Relaxed structures from a DFT study of the step Si2H6(g) → Si2H5* + H* (at neighbouring atoms of two dimers in one row (bare Si and bare Ge)) on clean Si(001)-2×1

They can include metastable forms, forms that only their symmetry keeps from distorting, and reference structures, such as a clean host or a free molecule. Many lattices were held, and may come from another functional. Learned potentials proposed many of the starting structures, and made any amorphous part.

A slab (1 Ge, 38 H and 113 Si atoms), relaxed in r2SCAN+rVV10 with the first 64 atoms held:
152
Lattice="15.3748 0 0 0 15.3748 0 0 0 23" pbc="T T F"
H 1.922 0.789 4.75
H 5.766 0.789 4.75
H 9.609 0.789 4.75
H 13.453 0.789 4.75
H 1.922 3.055 4.75
H 5.766 3.055 4.75
H 9.609 3.055 4.75
H 13.453 3.055 4.75
H 1.922 4.633 4.75
H 5.766 4.633 4.75
H 9.609 4.633 4.75
H 13.453 4.633 4.75
H 1.922 6.899 4.75
H 5.766 6.899 4.75
H 9.609 6.899 4.75
H 13.453 6.899 4.75
H 1.922 8.476 4.75
H 5.766 8.476 4.75
H 9.609 8.476 4.75
H 13.453 8.476 4.75
H 1.922 10.742 4.75
H 5.766 10.742 4.75
H 9.609 10.742 4.75
H 13.453 10.742 4.75
H 1.922 12.32 4.75
H 5.766 12.32 4.75
H 9.609 12.32 4.75
H 13.453 12.32 4.75
H 1.922 14.586 4.75
H 5.766 14.586 4.75
H 9.609 14.586 4.75
H 13.453 14.586 4.75
Si 1.922 1.922 5.718
Si 5.766 1.922 5.718
Si 9.609 1.922 5.718
Si 13.453 1.922 5.718
Si 1.922 5.766 5.718
Si 5.766 5.766 5.718
Si 9.609 5.766 5.718
Si 13.453 5.766 5.718
Si 1.922 9.609 5.718
Si 5.766 9.609 5.718
Si 9.609 9.609 5.718
Si 13.453 9.609 5.718
Si 1.922 13.453 5.718
Si 5.766 13.453 5.718
Si 9.609 13.453 5.718
Si 13.453 13.453 5.718
Si 0 1.922 7.077
Si 3.844 1.922 7.077
Si 7.687 1.922 7.077
Si 11.531 1.922 7.077
Si 0 5.766 7.077
Si 3.844 5.766 7.077
Si 7.687 5.766 7.077
Si 11.531 5.766 7.077
Si 0 9.609 7.077
Si 3.844 9.609 7.077
Si 7.687 9.609 7.077
Si 11.531 9.609 7.077
Si 0 13.453 7.077
Si 3.844 13.453 7.077
Si 7.687 13.453 7.077
Si 11.531 13.453 7.077
Si 3.898 0.003 8.423
Si 7.666 -0.001 8.43
Si 11.589 -0.001 8.432
Si 15.357 0.002 8.428
Si 3.862 3.844 8.436
Si 7.627 3.844 8.434
Si 11.543 3.842 8.437
Si 15.31 3.843 8.431
Si 3.908 7.685 8.426
Si 7.682 7.693 8.446
Si 11.591 7.69 8.437
Si 15.362 7.684 8.43
Si 3.862 11.531 8.431
Si 7.631 11.529 8.431
Si 11.551 11.529 8.432
Si 15.313 11.531 8.427
Si 1.948 0.002 9.684
Si 9.631 0.003 9.692
Si 1.89 3.845 9.687
Si 9.578 3.853 9.701
Si 1.955 7.681 9.684
Si 9.651 7.695 9.724
Si 1.892 11.53 9.683
Si 9.587 11.511 9.692
Si 5.781 0.015 9.872
Si 13.483 0.007 9.881
Si 13.423 3.844 9.888
Si 5.74 3.854 9.893
Si 5.788 7.678 9.883
Si 13.487 7.677 9.882
Si 5.741 11.525 9.883
Si 13.429 11.525 9.884
Si 1.918 1.922 11.01
Si 9.604 1.919 11.023
Si 1.924 5.765 11.018
Si 9.591 5.764 11.033
Si 1.922 9.605 11.002
Si 9.612 13.438 10.994
Si 1.917 13.453 11.004
Si 9.602 9.629 11.063
Si 5.76 1.927 11.292
Si 13.448 1.923 11.297
Si 5.785 5.769 11.312
Si 13.446 5.762 11.299
Si 5.753 9.599 11.283
Si 13.473 9.598 11.282
Si 5.729 13.466 11.261
Si 13.471 13.457 11.275
Si 3.733 1.823 12.542
Si 0.102 2.029 12.546
Si 0.102 5.658 12.547
Si 3.747 5.878 12.548
Si 3.731 9.5 12.531
Si 7.772 9.545 12.527
Si 0.117 9.712 12.542
Si 0.111 13.343 12.545
Si 7.758 13.454 12.479
Si 3.724 13.567 12.539
Si 11.442 13.566 12.509
Si 11.419 1.823 12.55
Si 7.776 2.061 12.56
Si 7.819 5.73 12.555
Si 11.419 5.864 12.551
Si 11.475 9.447 12.569
Si 0.988 0.001 13.276
Si 8.69 0.057 13.276
Si 2.854 3.854 13.28
Si 10.522 3.852 13.278
Si 0.993 7.683 13.282
Si 2.863 11.53 13.279
Si 10.755 11.499 13.292
Si 8.442 7.659 13.762
Ge 8.373 11.519 13.758
Si 3.213 0.005 14
Si 0.629 3.844 14.002
Si 8.3 3.881 13.981
Si 3.22 7.695 14.002
Si 10.873 7.659 14.009
Si 0.631 11.528 14.008
Si 10.911 15.366 13.992
H 7.803 7.679 15.112
H 4.801 10.711 15.433
H 5.064 13.111 15.499
Si 7.767 11.611 16.052
Si 5.445 11.837 16.167
H 8.238 10.373 16.725
H 8.432 12.788 16.671
H 4.946 11.851 17.563

A slab (1 Ge, 38 H and 113 Si atoms), relaxed in rev-vdW-DF2 with the first 64 atoms held:
152
Lattice="15.3748 0 0 0 15.3748 0 0 0 23" pbc="T T F"
H 1.922 0.789 4.75
H 5.766 0.789 4.75
H 9.609 0.789 4.75
H 13.453 0.789 4.75
H 1.922 3.055 4.75
H 5.766 3.055 4.75
H 9.609 3.055 4.75
H 13.453 3.055 4.75
H 1.922 4.633 4.75
H 5.766 4.633 4.75
H 9.609 4.633 4.75
H 13.453 4.633 4.75
H 1.922 6.899 4.75
H 5.766 6.899 4.75
H 9.609 6.899 4.75
H 13.453 6.899 4.75
H 1.922 8.476 4.75
H 5.766 8.476 4.75
H 9.609 8.476 4.75
H 13.453 8.476 4.75
H 1.922 10.742 4.75
H 5.766 10.742 4.75
H 9.609 10.742 4.75
H 13.453 10.742 4.75
H 1.922 12.32 4.75
H 5.766 12.32 4.75
H 9.609 12.32 4.75
H 13.453 12.32 4.75
H 1.922 14.586 4.75
H 5.766 14.586 4.75
H 9.609 14.586 4.75
H 13.453 14.586 4.75
Si 1.922 1.922 5.718
Si 5.766 1.922 5.718
Si 9.609 1.922 5.718
Si 13.453 1.922 5.718
Si 1.922 5.766 5.718
Si 5.766 5.766 5.718
Si 9.609 5.766 5.718
Si 13.453 5.766 5.718
Si 1.922 9.609 5.718
Si 5.766 9.609 5.718
Si 9.609 9.609 5.718
Si 13.453 9.609 5.718
Si 1.922 13.453 5.718
Si 5.766 13.453 5.718
Si 9.609 13.453 5.718
Si 13.453 13.453 5.718
Si 0 1.922 7.077
Si 3.844 1.922 7.077
Si 7.687 1.922 7.077
Si 11.531 1.922 7.077
Si 0 5.766 7.077
Si 3.844 5.766 7.077
Si 7.687 5.766 7.077
Si 11.531 5.766 7.077
Si 0 9.609 7.077
Si 3.844 9.609 7.077
Si 7.687 9.609 7.077
Si 11.531 9.609 7.077
Si 0 13.453 7.077
Si 3.844 13.453 7.077
Si 7.687 13.453 7.077
Si 11.531 13.453 7.077
Si 3.898 0.003 8.436
Si 7.667 -0.001 8.441
Si 11.59 -0.001 8.445
Si 15.358 0.002 8.439
Si 3.862 3.845 8.448
Si 7.627 3.844 8.447
Si 11.542 3.841 8.449
Si 15.309 3.844 8.444
Si 3.909 7.685 8.439
Si 11.593 7.69 8.448
Si 15.363 7.684 8.442
Si 3.861 11.53 8.443
Si 7.632 11.529 8.444
Si 11.551 11.53 8.443
Si 15.313 11.53 8.44
Si 7.682 7.692 8.457
Si 1.946 0.002 9.71
Si 9.631 0.004 9.716
Si 1.891 3.845 9.713
Si 9.579 3.853 9.726
Si 1.954 7.681 9.71
Si 9.652 7.691 9.744
Si 1.893 11.53 9.709
Si 9.589 11.51 9.717
Si 5.782 0.016 9.89
Si 13.485 0.009 9.899
Si 13.421 3.845 9.907
Si 5.739 3.855 9.913
Si 5.79 7.675 9.901
Si 13.489 7.676 9.9
Si 5.741 11.524 9.901
Si 13.428 11.526 9.903
Si 1.918 1.922 11.048
Si 1.921 9.605 11.039
Si 9.613 13.439 11.028
Si 1.917 13.453 11.042
Si 9.605 1.919 11.06
Si 1.924 5.765 11.056
Si 9.591 5.764 11.069
Si 9.603 9.624 11.093
Si 5.76 1.927 11.319
Si 13.448 1.924 11.322
Si 5.786 5.769 11.342
Si 13.444 5.762 11.326
Si 5.752 9.598 11.308
Si 13.472 9.597 11.307
Si 5.726 13.467 11.284
Si 13.473 13.458 11.3
Si 7.752 13.459 12.516
Si 11.448 13.583 12.549
Si 3.739 1.813 12.587
Si 11.426 1.815 12.595
Si 0.097 2.037 12.591
Si 7.771 2.072 12.604
Si 0.096 5.649 12.591
Si 7.817 5.723 12.599
Si 3.752 5.887 12.593
Si 11.422 5.876 12.595
Si 11.477 9.431 12.607
Si 3.736 9.489 12.574
Si 7.769 9.534 12.563
Si 0.11 9.721 12.586
Si 0.106 13.333 12.59
Si 3.729 13.576 12.582
Si 0.989 0 13.322
Si 8.696 0.064 13.326
Si 2.853 3.853 13.326
Si 10.519 3.852 13.322
Si 0.993 7.682 13.329
Si 2.864 11.529 13.325
Si 10.766 11.502 13.334
Si 8.447 7.653 13.814
Ge 8.369 11.515 13.8
Si 3.231 0.004 14.087
Si 0.612 3.843 14.09
Si 8.282 3.884 14.067
Si 3.236 7.695 14.09
Si 10.893 7.658 14.104
Si 0.614 11.526 14.097
Si 10.935 15.368 14.082
H 7.786 7.678 15.17
H 4.772 10.729 15.437
H 5.05 13.144 15.546
Si 7.752 11.609 16.107
Si 5.419 11.848 16.203
H 8.424 12.792 16.735
H 8.216 10.358 16.787
H 4.894 11.842 17.603

A slab (1 Ge, 38 H and 113 Si atoms), relaxed in PBEsol with the first 64 atoms held:
152
Lattice="15.3748 0 0 0 15.3748 0 0 0 23" pbc="T T F"
H 1.922 0.789 4.75
H 5.766 0.789 4.75
H 9.609 0.789 4.75
H 13.453 0.789 4.75
H 1.922 3.055 4.75
H 5.766 3.055 4.75
H 9.609 3.055 4.75
H 13.453 3.055 4.75
H 1.922 4.633 4.75
H 5.766 4.633 4.75
H 9.609 4.633 4.75
H 13.453 4.633 4.75
H 1.922 6.899 4.75
H 5.766 6.899 4.75
H 9.609 6.899 4.75
H 13.453 6.899 4.75
H 1.922 8.476 4.75
H 5.766 8.476 4.75
H 9.609 8.476 4.75
H 13.453 8.476 4.75
H 1.922 10.742 4.75
H 5.766 10.742 4.75
H 9.609 10.742 4.75
H 13.453 10.742 4.75
H 1.922 12.32 4.75
H 5.766 12.32 4.75
H 9.609 12.32 4.75
H 13.453 12.32 4.75
H 1.922 14.586 4.75
H 5.766 14.586 4.75
H 9.609 14.586 4.75
H 13.453 14.586 4.75
Si 1.922 1.922 5.718
Si 5.766 1.922 5.718
Si 9.609 1.922 5.718
Si 13.453 1.922 5.718
Si 1.922 5.766 5.718
Si 5.766 5.766 5.718
Si 9.609 5.766 5.718
Si 13.453 5.766 5.718
Si 1.922 9.609 5.718
Si 5.766 9.609 5.718
Si 9.609 9.609 5.718
Si 13.453 9.609 5.718
Si 1.922 13.453 5.718
Si 5.766 13.453 5.718
Si 9.609 13.453 5.718
Si 13.453 13.453 5.718
Si 0 1.922 7.077
Si 3.844 1.922 7.077
Si 7.687 1.922 7.077
Si 11.531 1.922 7.077
Si 0 5.766 7.077
Si 3.844 5.766 7.077
Si 7.687 5.766 7.077
Si 11.531 5.766 7.077
Si 0 9.609 7.077
Si 3.844 9.609 7.077
Si 7.687 9.609 7.077
Si 11.531 9.609 7.077
Si 0 13.453 7.077
Si 3.844 13.453 7.077
Si 7.687 13.453 7.077
Si 11.531 13.453 7.077
Si 3.894 0.004 8.422
Si 7.668 -0.001 8.427
Si 15.353 0.001 8.43
Si 3.861 3.845 8.434
Si 7.621 3.844 8.433
Si 11.542 3.841 8.436
Si 15.304 3.844 8.43
Si 3.907 7.685 8.426
Si 7.686 7.692 8.443
Si 11.602 7.691 8.44
Si 15.362 7.686 8.434
Si 3.859 11.53 8.428
Si 7.628 11.529 8.428
Si 11.557 11.529 8.43
Si 15.307 11.53 8.428
Si 11.595 15.372 8.437
Si 1.942 0.002 9.689
Si 9.633 0.001 9.693
Si 1.888 3.847 9.684
Si 9.575 3.851 9.698
Si 1.954 7.685 9.692
Si 9.657 7.692 9.721
Si 1.89 11.531 9.683
Si 9.591 11.507 9.683
Si 5.781 0.024 9.859
Si 13.486 -0.001 9.894
Si 13.419 3.845 9.887
Si 5.735 3.856 9.89
Si 5.79 7.668 9.87
Si 13.493 7.685 9.895
Si 5.739 11.524 9.874
Si 13.427 11.526 9.891
Si 1.915 1.927 11.012
Si 9.603 1.918 11.026
Si 1.924 5.763 11.022
Si 9.594 5.761 11.034
Si 1.916 9.611 11.012
Si 9.616 13.431 10.99
Si 1.911 13.453 11.009
Si 9.612 9.631 11.058
Si 5.718 13.475 11.232
Si 5.759 1.93 11.282
Si 13.45 1.924 11.293
Si 5.787 5.769 11.307
Si 13.452 5.761 11.297
Si 5.747 9.59 11.257
Si 13.481 9.61 11.302
Si 13.477 13.446 11.295
Si 7.742 13.468 12.444
Si 3.737 1.813 12.534
Si 11.424 1.81 12.547
Si 0.1 2.048 12.545
Si 0.103 5.641 12.55
Si 3.754 5.894 12.543
Si 11.427 5.875 12.549
Si 3.734 9.481 12.505
Si 7.761 9.531 12.492
Si 3.722 13.585 12.51
Si 11.432 13.575 12.52
Si 7.768 2.09 12.555
Si 7.819 5.718 12.552
Si 11.468 9.445 12.581
Si 0.129 9.746 12.571
Si 0.123 13.309 12.569
Si 8.704 0.076 13.221
Si 2.842 3.857 13.234
Si 10.504 3.852 13.226
Si 1.01 7.687 13.229
Si 1.003 15.373 13.213
Si 10.707 11.502 13.294
Si 2.958 11.53 13.353
Si 8.449 7.657 13.742
Ge 8.303 11.519 13.72
Si 3.211 0.005 13.997
Si 0.633 3.843 14.03
Si 8.299 3.888 14.007
Si 3.222 7.699 14.006
Si 10.868 7.656 14.023
Si 10.906 15.37 14.013
Si 0.669 11.53 14.092
H 4.216 11.26 14.911
H 7.802 7.687 15.105
H 4.882 13.536 15.477
Si 7.346 11.499 15.9
Si 5.07 12.106 15.897
H 7.499 10.14 16.513
H 7.99 12.517 16.797
H 4.446 11.89 17.243
